Relaxed point defects in PbCa15O16 (Im-3m)

Each is one defect in a periodic cell, named by the atoms that it adds and removes. Nearby atoms may have rearranged, and its site needn't be the most stable one. Unless it was free, the lattice is the bulk crystal's, which may come from another functional.

O in place of one Ca atom (Ca29O33Pb2, charge -4), loosely relaxed in r2SCAN:
64
Lattice="0 0 -9.6508 0 9.6508 0 9.6508 0 0" pbc="T T T"
O 2.656 0.02 -9.638
Ca 2.421 2.422 -9.624
Ca 0.035 4.754 -9.593
Ca 4.842 4.845 -9.632
O 7.254 4.847 -9.642
Ca 7.305 7.246 -9.65
Ca 2.385 7.281 -9.628
Ca 7.284 2.471 -9.545
Pb 9.581 0.33 -9.313
O 8.464 1.576 -8.029
O 4.726 4.938 -7.362
Ca 4.745 2.392 -7.264
Ca 2.342 4.767 -7.264
Ca 0.028 7.179 -7.261
Ca 4.835 7.262 -7.256
Ca 2.431 0.033 -7.235
Ca 7.261 0.055 -7.186
O 2.52 2.42 -7.237
Ca 7.338 4.841 -7.227
O 0.028 4.954 -7.226
O 2.484 7.208 -7.237
O 7.235 7.261 -7.226
O 4.854 9.646 -7.229
O 0.259 9.292 -7.046
O 6.722 2.841 -6.857
Ca 0.035 0.068 -4.91
Ca 2.343 2.394 -4.889
Ca 7.344 2.43 -4.855
Pb 4.892 4.738 -4.921
Ca 0.025 4.769 -4.883
Ca 4.843 0.023 -4.806
O 7.253 0.013 -4.815
O 2.351 4.834 -4.823
O 0.023 7.208 -4.786
Ca 2.398 7.258 -4.846
Ca 7.298 7.266 -4.815
O 4.848 7.352 -4.82
O 2.467 9.645 -4.802
O 4.738 2.295 -4.727
O 0.031 2.43 -4.704
O 7.39 4.914 -4.743
O 0.02 9.637 -2.633
Ca 0.021 2.394 -2.471
Ca 2.385 0.032 -2.378
Ca 7.309 0.022 -2.411
O 2.478 2.422 -2.44
Ca 4.843 2.403 -2.391
O 7.236 2.432 -2.401
Ca 2.403 4.814 -2.402
Ca 7.299 4.83 -2.389
O 0.027 4.867 -2.443
O 2.442 7.248 -2.41
Ca 4.841 7.246 -2.411
O 7.243 7.238 -2.422
Ca 0.019 7.272 -2.386
O 4.847 9.64 -2.423
O 4.85 4.836 -2.304
O 0.223 2.607 -0.342
O 7.107 9.53 -0.125
Ca 4.885 0.003 -0.011
O 4.855 2.428 -0.008
O 2.46 4.85 -0.015
O 0.017 7.028 -0.019
O 4.844 7.235 -0.018

O in place of one Ca atom (Ca29O33Pb2, charge -1, atomic moments summing to 0.9 μB), loosely relaxed in r2SCAN:
64
Lattice="0 0 -9.6508 0 9.6508 0 9.6508 0 0" pbc="T T T"
O 7.24 0.004 -9.647
Pb 0.046 0.093 -9.553
Ca 2.411 2.435 -9.611
Ca 7.322 2.425 -9.576
Ca 0.033 4.768 -9.591
Ca 4.853 4.805 -9.637
O 7.293 4.817 -9.64
Ca 2.446 7.218 -9.646
O 4.841 -0.001 -7.264
O 8.246 2.085 -7.269
Ca 2.35 4.777 -7.255
O 4.83 4.861 -7.337
O 0.031 4.997 -7.264
O 0.079 9.458 -7.261
Ca 2.413 0.047 -7.228
Ca 7.272 0.005 -7.223
O 2.498 2.412 -7.242
Ca 4.69 2.422 -7.249
O 6.835 2.555 -7.233
Ca 7.346 4.853 -7.248
Ca 0.043 7.212 -7.223
O 2.464 7.242 -7.248
O 7.249 7.245 -7.249
Ca 4.837 7.255 -7.246
Ca 0.031 0.08 -4.911
Ca 2.355 2.405 -4.871
Ca 7.382 2.402 -4.912
Ca 0.039 4.756 -4.895
Pb 4.856 4.797 -4.856
O 2.422 0 -4.836
Ca 4.853 0.025 -4.843
O 7.284 0.008 -4.836
O 4.837 2.323 -4.812
O 2.345 4.827 -4.834
O 7.387 4.819 -4.843
Ca 2.421 7.247 -4.846
Ca 7.287 7.25 -4.832
O 0.025 7.275 -4.815
O 4.856 7.365 -4.825
O 0.055 2.401 -4.636
Ca 2.436 0.026 -2.444
Ca 7.26 0.025 -2.438
Ca 0.036 2.432 -2.431
O 2.472 2.418 -2.405
Ca 4.862 2.408 -2.406
O 7.261 2.411 -2.407
O 0.029 4.849 -2.383
Ca 2.424 4.815 -2.413
Ca 7.292 4.803 -2.41
Ca 0.034 7.224 -2.442
O 2.451 7.247 -2.419
Ca 4.855 7.241 -2.415
O 7.263 7.241 -2.419
O 0.022 9.633 -2.427
O 4.851 9.645 -2.403
O 4.861 4.83 -2.295
O 0.063 2.412 -0.172
O 2.47 0.003 -0.009
Ca 4.859 0.018 0
O 4.842 2.394 -0.014
O 2.42 4.826 -0.008
O 0.028 7.231 -0.028
Ca 7.265 7.221 -0.011
O 4.858 7.257 -0.011

O in place of one Ca atom (Ca29O33Pb2, charge -3, atomic moments summing to 0.9 μB), loosely relaxed in r2SCAN:
64
Lattice="0 0 -9.6508 0 9.6508 0 9.6508 0 0" pbc="T T T"
O 2.559 0.021 -9.639
Ca 4.85 0.017 -9.645
Ca 2.414 2.441 -9.624
Ca 0.028 4.767 -9.595
Ca 4.848 4.836 -9.633
O 7.258 4.834 -9.646
Ca 2.398 7.261 -9.627
Ca 7.289 7.252 -9.636
Ca 7.31 2.443 -9.538
Pb 9.617 0.281 -9.367
O 8.607 1.773 -7.819
Ca 4.738 2.407 -7.253
Ca 2.335 4.762 -7.258
O 4.793 4.882 -7.337
Ca 2.423 0.033 -7.218
Ca 7.286 0.083 -7.21
O 2.529 2.413 -7.245
Ca 7.329 4.79 -7.24
O 0.017 4.959 -7.235
Ca 0.021 7.179 -7.248
O 2.484 7.202 -7.234
O 7.235 7.245 -7.229
Ca 4.845 7.255 -7.249
O 4.846 9.639 -7.231
O 6.833 2.602 -7.086
O 0.209 9.32 -7.083
Ca 0.027 0.065 -4.897
Ca 2.335 2.401 -4.895
Ca 7.335 2.415 -4.889
Ca 0.015 4.767 -4.889
Pb 4.841 4.793 -4.862
O 2.454 0.002 -4.806
Ca 4.846 0.023 -4.816
O 7.256 0.009 -4.825
O 4.798 2.318 -4.779
O 2.332 4.834 -4.824
O 7.358 4.852 -4.804
O 0.016 7.219 -4.787
Ca 2.395 7.26 -4.843
Ca 7.292 7.258 -4.827
O 4.848 7.36 -4.815
O 0.02 2.423 -4.698
O 0.021 9.64 -2.566
Ca 0.017 2.409 -2.472
Ca 2.397 0.03 -2.4
O 4.844 0 -2.41
Ca 7.292 0.027 -2.405
O 2.482 2.423 -2.45
Ca 4.851 2.41 -2.399
O 7.237 2.426 -2.415
Ca 2.396 4.815 -2.398
Ca 7.293 4.821 -2.395
O 0.016 4.871 -2.436
O 2.443 7.247 -2.41
O 7.242 7.243 -2.413
Ca 0.019 7.265 -2.395
Ca 4.842 7.258 -2.4
O 4.848 4.843 -2.295
O 0.185 2.578 -0.321
O 4.846 2.425 -0.018
O 2.452 4.852 -0.006
O 0.019 7.096 -0.018
O 4.843 7.247 -0.007
O 7.111 9.607 -0.049

O in place of one Pb atom (Ca30O33Pb, charge +2, atomic moments summing to 1.8 μB), loosely relaxed in r2SCAN:
64
Lattice="0 0 -9.6508 0 9.6508 0 9.6508 0 0" pbc="T T T"
O 0.066 0.136 -8.513
O 2.404 2.402 -7.261
Ca 4.825 2.386 -7.299
O 7.245 2.404 -7.261
Ca 9.647 2.462 -7.287
Ca 2.391 4.822 -7.3
Ca 7.256 4.823 -7.297
Ca 0.002 7.181 -7.298
O 2.407 7.242 -7.263
O 7.247 7.244 -7.262
Ca 4.826 7.254 -7.299
Ca 2.46 9.645 -7.293
Ca 7.185 9.65 -7.294
O 9.65 4.821 -7.216
O 4.822 9.646 -7.218
O 4.823 4.82 -7.116
O 9.635 9.629 -7.109
O 2.439 -0.001 -4.871
O 0 2.437 -4.869
O 4.825 2.562 -4.851
O 2.566 4.823 -4.852
O 4.824 7.091 -4.85
O 9.649 7.209 -4.873
O 7.212 9.648 -4.871
Ca 0.007 0.002 -4.788
Ca 2.375 2.372 -4.848
Ca 7.275 2.369 -4.847
Ca 0.003 4.825 -4.825
Pb 4.832 4.828 -4.841
O 7.094 4.822 -4.849
Ca 2.371 7.275 -4.848
Ca 7.276 7.275 -4.847
Ca 4.827 9.649 -4.827
O 0 -0.001 -2.595
O 4.824 4.823 -2.583
O 9.649 4.818 -2.469
O 4.824 9.648 -2.47
Ca 0.002 2.349 -2.4
O 2.414 2.411 -2.436
Ca 4.828 2.369 -2.396
O 7.241 2.41 -2.437
Ca 2.372 4.824 -2.397
Ca 7.275 4.823 -2.394
O 2.415 7.236 -2.438
O 7.24 7.235 -2.438
Ca 0.002 7.299 -2.388
Ca 4.828 7.275 -2.396
Ca 2.353 9.648 -2.398
Ca 7.299 9.647 -2.391
Ca 0 4.833 -0.051
Ca 4.832 9.646 -0.051
O 2.602 0.003 -0.004
Ca 2.381 2.376 -0.024
O 4.827 2.445 -0.017
Ca 7.273 2.367 -0.025
O 0.005 2.598 -0.002
O 2.45 4.822 -0.018
Ca 4.827 4.823 -0.045
O 7.203 4.818 -0.016
O 9.65 7.056 -0.002
O 4.824 7.2 -0.018
Ca 2.37 7.273 -0.028
Ca 7.278 7.271 -0.026
O 7.059 9.647 -0.002

O in place of one Pb atom (Ca30O33Pb, charge -2), loosely relaxed in r2SCAN:
64
Lattice="0 0 -9.6508 0 9.6508 0 9.6508 0 0" pbc="T T T"
O 8.231 0.017 -9.647
Ca 2.347 0.001 -7.282
Ca 7.338 -0.001 -7.298
Ca 0.021 2.345 -7.306
Ca 4.837 2.377 -7.274
O 7.253 2.398 -7.252
Ca 2.391 4.826 -7.266
O 4.846 4.826 -7.338
Ca 7.281 4.825 -7.269
Ca 0.02 7.305 -7.303
Ca 4.835 7.275 -7.274
O 7.253 7.252 -7.252
O 4.81 0 -7.234
O 2.429 2.419 -7.232
O 0.005 4.826 -7.226
O 2.427 7.234 -7.233
O 0.036 0 -7.052
Ca 0.017 0 -4.825
O 2.438 0 -4.827
Ca 4.833 0 -4.825
O 7.245 0.001 -4.824
O 4.846 2.312 -4.824
O 0.006 2.424 -4.825
Ca 2.392 2.384 -4.825
Ca 7.282 2.382 -4.825
Ca 0.015 4.825 -4.825
O 2.327 4.826 -4.824
Pb 4.834 4.825 -4.826
O 7.347 4.825 -4.826
O 0.005 7.226 -4.825
Ca 2.391 7.267 -4.826
O 4.844 7.338 -4.826
Ca 7.281 7.27 -4.825
O 0.04 -0.001 -2.597
Ca 2.35 0.001 -2.373
O 4.811 0 -2.418
Ca 7.341 -0.001 -2.351
O 2.43 2.419 -2.418
Ca 4.838 2.377 -2.376
O 7.254 2.398 -2.398
O 0.006 4.825 -2.424
Ca 2.392 4.826 -2.384
Ca 7.282 4.824 -2.381
O 2.428 7.234 -2.418
Ca 4.836 7.274 -2.376
O 7.253 7.251 -2.399
Ca 0.023 2.346 -2.345
O 4.844 4.825 -2.312
Ca 0.021 7.305 -2.346
O 2.461 0.003 -0.001
Ca 4.645 0 -0.001
Ca 7.341 2.349 0.001
Ca 2.349 2.372 0
O 4.812 2.417 0
O 0.041 2.601 0
Ca 0.017 4.827 0
O 2.438 4.828 0.001
Ca 4.833 4.826 0
O 7.245 4.826 0
O 0.035 7.056 0
O 4.809 7.234 0
Ca 2.347 7.282 0
Ca 7.338 7.296 0
O 6.755 9.643 -0.001

O in place of one Pb atom (Ca30O33Pb, charge -4), loosely relaxed in r2SCAN:
64
Lattice="0 0 -9.6508 0 9.6508 0 9.6508 0 0" pbc="T T T"
O 8.617 1.049 -8.606
Ca 0.025 2.29 -7.363
O 4.809 4.845 -7.356
Ca 7.374 9.627 -7.374
O 2.458 2.401 -7.254
Ca 4.841 2.372 -7.281
O 0.022 4.822 -7.252
Ca 2.403 4.801 -7.297
Ca 7.275 4.81 -7.28
O 7.25 7.192 -7.253
Ca 0.029 7.264 -7.303
Ca 4.85 7.252 -7.296
Ca 2.38 9.62 -7.306
O 4.827 9.629 -7.251
O 2.471 7.179 -7.243
O 7.051 2.598 -7.055
O 0.259 9.386 -6.858
Ca 2.403 2.357 -4.854
Ca 0.012 4.801 -4.852
Ca 7.292 7.251 -4.854
Ca 4.851 9.639 -4.852
O 4.809 2.296 -4.809
O 0.022 2.402 -4.832
Ca 7.275 2.372 -4.844
O 2.333 4.81 -4.845
Pb 4.848 4.804 -4.849
O 7.354 4.843 -4.81
O 0.013 7.173 -4.787
Ca 2.385 7.266 -4.848
O 4.841 7.319 -4.846
Ca 0.016 9.634 -4.781
O 2.478 9.637 -4.787
O 7.249 9.629 -4.829
O 2.474 2.408 -2.476
O 7.252 2.399 -2.461
O 0.013 4.87 -2.481
O 7.241 7.179 -2.473
O 0.021 9.63 -2.548
O 4.786 9.637 -2.477
Ca 0.032 2.351 -2.392
Ca 4.853 2.358 -2.402
Ca 2.387 4.803 -2.39
Ca 7.293 4.799 -2.403
O 2.436 7.215 -2.436
Ca 0.005 7.294 -2.363
Ca 4.846 7.264 -2.39
Ca 2.359 9.645 -2.364
Ca 7.3 9.619 -2.385
O 4.842 4.808 -2.333
O 0.261 2.796 -0.271
O 6.867 9.394 -0.255
Ca 2.381 2.349 -0.035
Ca 7.374 2.282 -0.027
O 4.828 2.401 -0.025
Ca 4.851 4.8 -0.014
O 7.25 4.823 -0.024
Ca 0.017 4.876 -0.02
O 2.478 4.869 -0.017
O 0.022 7.116 -0.026
O 4.786 7.175 -0.017
Ca 2.36 7.293 -0.007
Ca 7.299 7.266 -0.032
O 2.543 9.629 -0.027
Ca 4.781 9.634 -0.018

Ca in place of one O atom (Ca31O31Pb2, charge +2), relaxed in r2SCAN:
64
Lattice="0 0 -9.6508 0 9.6508 0 9.6508 0 0" pbc="T T T"
O 4.866 2.414 -9.615
Ca 7.259 2.381 -9.635
Ca 4.896 4.849 -9.628
O 7.242 4.806 -9.639
Ca 9.634 4.806 -9.633
O 2.433 4.875 -9.614
Ca 2.45 7.142 -9.62
O 4.808 7.238 -9.63
Ca 7.184 7.188 -9.615
Ca 4.836 9.64 -9.643
O 7.043 9.618 -9.622
O 9.635 7.049 -9.54
Ca 2.665 2.712 -9.39
Pb 9.545 9.252 -9.251
O 4.827 4.797 -7.329
Ca 0.007 2.405 -7.236
O 2.445 2.414 -7.185
Ca 4.876 2.382 -7.2
O 7.255 2.375 -7.238
O 0.013 4.777 -7.218
Ca 2.419 4.85 -7.17
Ca 7.251 4.795 -7.238
O 2.415 7.216 -7.217
Ca 4.835 7.223 -7.224
O 7.242 7.208 -7.209
O 4.809 9.629 -7.24
Ca 7.185 9.614 -7.188
Ca 9.644 7.102 -7.102
Ca 2.449 9.62 -7.14
O 9.637 9.539 -7.049
Ca 7.203 2.378 -4.873
O 9.637 2.413 -4.88
Ca 9.644 4.852 -4.853
O 2.437 9.613 -4.874
O 4.832 2.279 -4.816
Ca 2.418 2.403 -4.822
O 2.295 4.807 -4.806
Pb 4.847 4.807 -4.807
O 7.344 4.797 -4.801
O 0.013 7.217 -4.777
Ca 2.419 7.17 -4.85
Ca 7.25 7.236 -4.796
O 4.825 7.328 -4.798
Ca 4.894 9.628 -4.85
O 7.243 9.637 -4.806
Ca 9.633 9.633 -4.808
Ca 9.386 2.699 -2.699
Ca 2.657 9.392 -2.71
O 0.045 0.01 -2.553
O 2.46 2.432 -2.433
Ca 4.845 2.387 -2.39
O 7.209 2.423 -2.425
Ca 2.417 4.821 -2.403
Ca 7.203 4.871 -2.381
O 9.636 4.88 -2.415
Ca 0.008 7.235 -2.406
O 2.443 7.186 -2.414
Ca 4.876 7.2 -2.383
O 7.255 7.236 -2.376
O 4.865 9.615 -2.417
Ca 7.258 9.633 -2.381
O 4.83 4.815 -2.279
Ca 1.168 1.227 -1.222
O 0.039 2.552 -0.008

Ca in place of one O atom (Ca31O31Pb2, charge +4), loosely relaxed in r2SCAN:
64
Lattice="0 0 -9.6508 0 9.6508 0 9.6508 0 0" pbc="T T T"
Pb 0.157 0.022 -9.628
O 7.637 0.01 -9.642
O 4.792 2.322 -9.632
O 9.645 2.425 -9.644
Ca 2.387 2.541 -9.629
Ca 7.318 2.534 -9.65
O 2.377 4.727 -9.637
Ca 4.835 4.791 -9.64
O 7.21 4.838 -9.646
Ca 9.562 4.775 -9.641
Ca 7.276 7.181 -9.642
O 9.601 7.156 -9.619
Ca 2.176 6.824 -9.478
Ca 5.499 0.207 -9.413
O 4.785 4.851 -7.358
O 4.803 0.023 -7.304
O 2.387 2.39 -7.264
O 7.199 2.387 -7.266
O 9.642 4.834 -7.251
O 2.37 7.268 -7.263
O 9.646 0.008 -7.232
Ca 4.806 2.441 -7.208
Ca 9.617 2.453 -7.201
Ca 2.381 4.783 -7.166
Ca 7.218 4.838 -7.22
Ca 9.585 7.211 -7.184
Ca 4.799 7.264 -7.238
O 7.194 7.271 -7.246
Ca 2.392 0.022 -7.119
Ca 7.317 0.003 -7.111
O 2.372 0.015 -4.94
Ca 9.554 0.011 -4.885
Ca 2.38 2.489 -4.877
Ca 2.378 7.229 -4.864
Ca 4.834 0.013 -4.841
O 7.213 0.007 -4.817
O 4.783 2.3 -4.804
Ca 7.217 2.435 -4.813
O 9.642 2.4 -4.817
Pb 4.826 4.82 -4.834
O 7.311 4.834 -4.819
Ca 9.613 4.842 -4.811
O 2.279 4.856 -4.795
Ca 7.232 7.234 -4.827
O 9.649 7.274 -4.801
O 4.781 7.371 -4.816
Ca 2.142 0.181 -2.854
Ca 7.267 0.011 -2.473
O 9.588 0.034 -2.501
Ca 4.909 7.156 -2.498
O 2.368 2.384 -2.379
Ca 4.798 2.408 -2.392
O 7.193 2.412 -2.382
Ca 9.577 2.473 -2.439
Ca 2.377 4.784 -2.424
Ca 7.231 4.826 -2.418
O 9.65 4.853 -2.379
Ca 9.607 7.246 -2.409
O 7.216 7.253 -2.396
O 4.778 4.839 -2.277
O 4.764 0.003 -2.246
O 2.42 7.491 -2.18
Ca 3.376 8.909 -0.8
O 4.746 7.463 0

Ca in place of one O atom (Ca31O31Pb2, charge -2), loosely relaxed in r2SCAN:
64
Lattice="0 0 -9.6508 0 9.6508 0 9.6508 0 0" pbc="T T T"
Pb 1.268 9.648 -9.635
Ca 3.52 1.25 -8.407
Ca 0.042 2.241 -7.412
O 4.864 4.879 -7.374
Ca 9.584 7.269 -7.402
Ca 7.32 4.848 -7.298
O 9.646 4.805 -7.26
Ca 4.795 7.237 -7.282
O 7.18 7.213 -7.26
Ca 7.228 9.626 -7.315
O 7.253 2.417 -7.24
Ca 2.356 4.82 -7.242
O 4.813 9.622 -7.209
O 2.484 2.569 -7.086
O 2.412 7.091 -7.139
Ca 5.05 2.674 -6.982
O 9.443 9.567 -6.969
Ca 2.091 9.297 -6.933
Ca 9.63 4.8 -4.855
O 9.648 7.204 -4.85
O 4.813 7.298 -4.853
Ca 7.291 7.255 -4.853
Ca 4.83 9.624 -4.861
O 7.148 9.63 -4.855
O 4.863 2.28 -4.778
Ca 2.354 2.411 -4.833
Ca 7.317 2.355 -4.807
O 9.644 2.396 -4.849
O 2.293 4.828 -4.825
O 7.31 4.806 -4.849
Pb 4.836 4.867 -4.785
Ca 2.337 7.156 -4.791
O 2.391 9.643 -4.799
Ca 9.545 9.626 -4.821
O 9.439 9.634 -2.699
O 2.414 2.52 -2.564
Ca 2.415 9.622 -2.585
O 9.649 4.806 -2.452
Ca 2.338 4.867 -2.497
O 2.45 7.183 -2.475
Ca 4.825 7.179 -2.472
O 7.187 7.201 -2.453
O 4.821 9.582 -2.509
Ca 9.588 2.253 -2.385
Ca 4.795 2.369 -2.419
O 7.181 2.395 -2.443
O 4.814 4.799 -2.356
Ca 7.293 4.801 -2.4
Ca 7.247 9.619 -2.417
Ca 9.649 7.376 -2.278
Ca 2.094 2.726 -0.357
Ca 4.893 9.394 -0.264
O 9.445 2.683 -0.086
O 4.818 7.148 -0.069
Ca 7.231 2.337 -0.03
O 4.815 2.446 -0.033
Ca 4.83 4.793 -0.03
O 7.148 4.799 -0.024
Ca 9.545 4.833 -0.03
O 2.391 4.861 -0.011
O 9.435 6.956 -0.02
Ca 2.412 7.076 -0.036
Ca 7.243 7.237 -0.036
O 7.032 9.62 -0.033

Ca in place of one O atom (Ca31O31Pb2, charge -4), loosely relaxed in r2SCAN:
64
Lattice="0 0 -9.6508 0 9.6508 0 9.6508 0 0" pbc="T T T"
Ca 2.781 0.026 -9.632
O 2.403 4.858 -9.645
Ca 2.361 7.165 -9.637
Pb 0.167 0.121 -9.541
Ca 0.046 2.33 -7.325
Ca 4.82 2.378 -7.276
O 4.851 4.828 -7.346
Ca 7.282 4.812 -7.282
Ca 0.04 7.316 -7.31
Ca 4.805 7.273 -7.282
Ca 7.335 9.636 -7.308
O 4.844 0.003 -7.245
O 7.233 2.407 -7.246
O 2.471 2.504 -7.152
O 0.01 4.833 -7.221
Ca 2.391 4.832 -7.228
O 2.449 7.163 -7.15
O 7.222 7.219 -7.245
Ca 2.381 0.001 -7.1
O 9.57 9.595 -6.881
O 7.179 9.647 -4.855
Ca 0.003 0.004 -4.787
O 2.403 0.01 -4.8
Ca 4.828 -0.001 -4.842
O 4.851 2.308 -4.826
O 0.01 2.434 -4.822
Ca 2.391 2.427 -4.824
Ca 7.283 2.37 -4.841
Ca 0.002 4.831 -4.824
O 2.305 4.834 -4.822
Pb 4.827 4.826 -4.828
O 7.336 4.809 -4.844
O 0.003 7.213 -4.81
Ca 2.377 7.242 -4.815
O 4.834 7.344 -4.842
Ca 7.28 7.265 -4.845
O 9.473 9.644 -2.667
Ca 2.36 0.018 -2.492
O 2.451 2.505 -2.493
O 2.439 7.172 -2.483
O 7.206 7.192 -2.46
Ca 4.806 2.372 -2.381
O 7.224 2.406 -2.433
O 0.003 4.846 -2.442
Ca 2.378 4.84 -2.414
Ca 7.28 4.807 -2.39
Ca 4.797 7.267 -2.388
O 4.803 9.646 -2.442
Ca 7.241 9.625 -2.441
Ca 0.042 2.345 -2.337
O 4.835 4.813 -2.311
Ca 0.026 7.338 -2.317
O 7.053 9.48 -0.161
O 9.574 2.779 -0.056
Ca 7.337 2.347 -0.016
O 4.845 2.408 0
Ca 2.382 2.558 -0.004
Ca 4.827 4.811 -0.004
O 7.179 4.797 -0.007
Ca 0.003 4.872 -0.001
O 9.469 6.992 -0.009
O 4.802 7.21 -0.008
Ca 7.237 7.207 -0.027
Ca 5.085 9.648 -0.005

Ca in place of one O atom (Ca31O31Pb2, charge +3, atomic moments summing to 0.3 μB), loosely relaxed in r2SCAN:
64
Lattice="0 0 -9.6508 0 9.6508 0 9.6508 0 0" pbc="T T T"
O 4.878 2.381 -9.621
Ca 7.269 2.419 -9.634
O 7.244 4.78 -9.635
Ca 9.634 4.809 -9.637
O 2.43 4.913 -9.619
Ca 4.899 4.858 -9.636
Ca 2.436 7.143 -9.626
Ca 7.166 7.115 -9.613
O 4.798 7.258 -9.63
Ca 4.928 9.632 -9.633
O 7.211 9.554 -9.557
O 9.567 7.085 -9.545
Ca 2.685 2.786 -9.399
Pb 9.412 9.28 -9.281
O 4.803 4.793 -7.344
O 4.798 9.63 -7.258
Ca 0 2.417 -7.229
O 2.428 2.395 -7.218
Ca 4.876 2.386 -7.198
O 7.252 2.369 -7.24
O 0.005 4.778 -7.226
Ca 7.239 4.792 -7.221
Ca 2.403 4.862 -7.164
O 2.391 7.243 -7.243
Ca 4.823 7.22 -7.221
O 7.224 7.206 -7.206
Ca 9.622 7.104 -7.104
O 9.567 9.545 -7.085
Ca 2.436 9.626 -7.144
Ca 7.166 9.612 -7.117
Ca 7.212 2.393 -4.859
O 9.641 2.408 -4.871
Ca 2.402 7.165 -4.862
O 2.431 9.619 -4.913
Ca 4.899 9.635 -4.859
O 4.828 2.28 -4.816
Ca 2.413 2.418 -4.831
O 2.292 4.814 -4.813
Pb 4.842 4.808 -4.808
O 7.338 4.797 -4.8
Ca 9.637 4.842 -4.843
O 0.005 7.225 -4.778
Ca 7.238 7.219 -4.793
O 4.801 7.343 -4.794
O 7.244 9.634 -4.782
Ca 9.634 9.637 -4.809
Ca 2.682 9.4 -2.786
Ca 9.433 2.656 -2.657
O 0.084 0.039 -2.524
O 2.464 2.416 -2.417
Ca 4.857 2.393 -2.394
O 7.227 2.409 -2.41
Ca 2.412 4.831 -2.417
Ca 7.211 4.857 -2.394
O 9.641 4.87 -2.408
Ca 0 7.228 -2.417
O 2.427 7.218 -2.395
Ca 4.874 7.198 -2.386
O 7.251 7.238 -2.371
O 4.878 9.621 -2.383
Ca 7.269 9.633 -2.419
O 4.826 4.816 -2.28
Ca 1.275 1.16 -1.158
O 0.082 2.523 -0.039

Ca in place of one O atom (Ca31O31Pb2, charge +1, atomic moments summing to 0.5 μB), loosely relaxed in r2SCAN:
64
Lattice="0 0 -9.6508 0 9.6508 0 9.6508 0 0" pbc="T T T"
Ca 7.251 2.391 -9.648
O 4.865 2.46 -9.615
O 7.245 4.821 -9.637
Ca 9.639 4.775 -9.638
O 2.458 4.869 -9.62
Ca 4.897 4.864 -9.631
Ca 2.43 7.16 -9.635
O 4.819 7.246 -9.634
Ca 7.198 7.203 -9.608
Ca 2.663 2.708 -9.423
Pb 9.401 9.145 -9.148
O 4.826 4.801 -7.327
Ca 0.016 2.388 -7.234
O 2.458 2.435 -7.192
Ca 4.878 2.383 -7.208
O 7.254 2.377 -7.233
O 0.014 4.786 -7.216
Ca 7.254 4.793 -7.237
Ca 2.417 4.852 -7.181
O 2.409 7.214 -7.215
Ca 4.825 7.229 -7.23
O 7.197 7.166 -7.167
Ca 2.429 9.635 -7.16
O 4.819 9.632 -7.246
Ca 7.199 9.608 -7.206
Ca 9.628 7.114 -7.114
O 0.09 0.011 -6.95
Ca 7.221 2.38 -4.864
O 9.645 2.431 -4.855
Ca 2.417 7.181 -4.852
O 2.457 9.621 -4.87
Ca 4.896 9.631 -4.865
O 4.83 2.286 -4.813
Ca 2.415 2.401 -4.818
O 2.3 4.806 -4.805
Pb 4.85 4.813 -4.813
O 7.341 4.801 -4.805
Ca 9.643 4.843 -4.844
O 0.014 7.215 -4.787
Ca 7.252 7.236 -4.794
O 4.824 7.328 -4.801
O 7.244 9.637 -4.822
Ca 9.639 9.637 -4.776
Ca 9.443 2.649 -2.651
Ca 2.664 9.422 -2.708
O 0.02 0.01 -2.53
O 4.864 9.614 -2.46
O 2.416 2.4 -2.401
Ca 4.842 2.383 -2.383
O 7.217 2.448 -2.448
Ca 2.414 4.818 -2.399
Ca 7.219 4.863 -2.382
O 9.643 4.853 -2.431
Ca 0.016 7.232 -2.389
O 2.457 7.191 -2.435
Ca 4.878 7.207 -2.384
O 7.254 7.232 -2.378
Ca 7.251 9.647 -2.391
O 4.827 4.812 -2.285
Ca 1.151 1.105 -1.106
O 6.966 0.097 -0.096
Ca 4.816 0.004 -0.004
O 0.023 2.529 -0.01
O 0.093 6.949 -0.013

Ca in place of one O atom (Ca31O31Pb2, charge -1, atomic moments summing to 0.5 μB), loosely relaxed in r2SCAN:
64
Lattice="0 0 -9.6508 0 9.6508 0 9.6508 0 0" pbc="T T T"
Pb 0.987 0.037 -9.617
O 9.51 6.97 -9.629
Ca 3.506 1.232 -8.423
Ca 0.041 2.271 -7.384
O 4.856 4.866 -7.38
O 7.258 2.401 -7.254
Ca 7.302 4.834 -7.297
O 9.644 4.776 -7.259
Ca 4.808 7.22 -7.283
O 7.186 7.203 -7.252
Ca 9.582 7.205 -7.321
Ca 7.249 9.615 -7.318
Ca 2.364 4.825 -7.242
O 2.394 7.125 -7.178
O 4.776 9.603 -7.229
O 2.5 2.563 -7.092
Ca 5.046 2.658 -6.997
O 9.488 9.515 -6.982
Ca 2.124 9.331 -6.929
O 9.644 2.396 -4.879
O 7.304 4.801 -4.853
Ca 9.624 4.799 -4.856
O 4.808 7.296 -4.852
Ca 4.832 9.619 -4.852
O 7.161 9.627 -4.856
O 4.856 2.274 -4.79
Ca 2.364 2.412 -4.829
Ca 7.303 2.355 -4.821
O 2.29 4.832 -4.823
Pb 4.833 4.865 -4.789
Ca 2.346 7.167 -4.787
Ca 7.278 7.247 -4.844
O 9.645 7.195 -4.83
O 2.386 9.63 -4.787
Ca 9.551 9.623 -4.822
O 9.512 0.025 -2.688
Ca 2.386 9.621 -2.555
O 7.187 2.402 -2.452
O 2.395 2.476 -2.529
O 9.645 4.826 -2.46
Ca 2.345 4.868 -2.487
O 2.439 7.197 -2.458
Ca 4.829 7.189 -2.464
O 4.808 9.595 -2.495
Ca 9.583 2.332 -2.449
Ca 4.808 2.371 -2.436
O 4.808 4.802 -2.359
Ca 7.279 4.809 -2.407
O 7.206 7.213 -2.44
Ca 7.279 9.629 -2.416
Ca 9.647 7.35 -2.305
Ca 2.124 2.726 -0.324
Ca 4.938 9.391 -0.264
O 4.777 2.425 -0.052
O 9.489 2.675 -0.14
O 4.808 7.159 -0.059
Ca 7.251 2.335 -0.039
Ca 4.832 4.802 -0.035
O 7.161 4.798 -0.027
Ca 9.551 4.835 -0.032
O 2.386 4.868 -0.024
Ca 2.386 7.101 -0.032
Ca 7.278 7.237 -0.024
O 7.055 9.619 -0.034
